Relaxed structures from a DFT study of a free-standing (-101) film of 10 cation layers cut from monoclinic (P21/c) HfO2; bare

They can include metastable forms, forms that only their symmetry keeps from distorting, and reference structures, such as a clean host or a free molecule. Many lattices were held, and may come from another functional. Learned potentials proposed many of the starting structures, and made any amorphous part.

A film (20 Hf and 40 O atoms), relaxed in r2SCAN+rVV10:
60
Lattice="5.1829 0 0 0 6.6928 0 0 0 33.6" pbc="T T F"
O 2.444 4.596 6.988
O 1.356 0.885 7.863
Hf 2.4 2.834 7.966
O 3.787 1.246 8.103
Hf 2.652 6.095 8.305
O 0.651 3.099 8.906
O 3.198 3.988 9.328
Hf 0.128 1.1 9.551
O 1.194 5.827 9.754
O 3.917 6.249 10.039
Hf 4.956 4.312 10.296
O 1.834 1.323 10.844
O 4.471 2.341 10.978
Hf 2.363 6.083 11.622
O 1.329 4.113 11.764
Hf 2.792 2.587 12.128
O 3.815 4.577 12.085
O 3.344 0.65 12.859
O 0.764 6.287 12.872
Hf 0.198 4.33 13.604
O 1.245 2.369 13.706
O 3.928 2.826 13.995
Hf 4.959 0.877 14.118
O 4.385 5.626 14.818
O 1.788 4.553 14.866
Hf 2.374 2.604 15.541
O 1.333 0.638 15.668
O 3.831 1.107 15.96
Hf 2.797 5.835 16.094
O 0.795 2.816 16.829
O 3.387 3.888 16.769
Hf 0.206 0.87 17.505
O 1.24 5.598 17.638
O 3.924 6.067 17.93
Hf 4.965 4.101 18.057
O 4.38 2.152 18.733
O 1.793 1.079 18.781
Hf 2.368 5.827 19.48
O 1.337 3.879 19.603
O 3.837 4.336 19.893
Hf 2.79 2.374 19.995
O 3.356 0.417 20.725
O 0.753 6.054 20.739
O 1.224 2.127 21.514
Hf 0.202 4.117 21.47
O 3.921 2.591 21.834
Hf 4.955 0.621 21.977
O 1.878 4.363 22.622
O 4.426 5.382 22.754
Hf 2.365 2.393 23.303
O 1.327 0.454 23.558
O 3.787 0.877 23.845
Hf 2.722 5.604 24.048
O 0.608 2.712 24.272
O 3.246 3.605 24.691
Hf 0.063 0.61 25.294
O 1.198 5.458 25.496
Hf 4.994 3.87 25.634
O 3.949 5.819 25.736
O 5.038 2.107 26.612
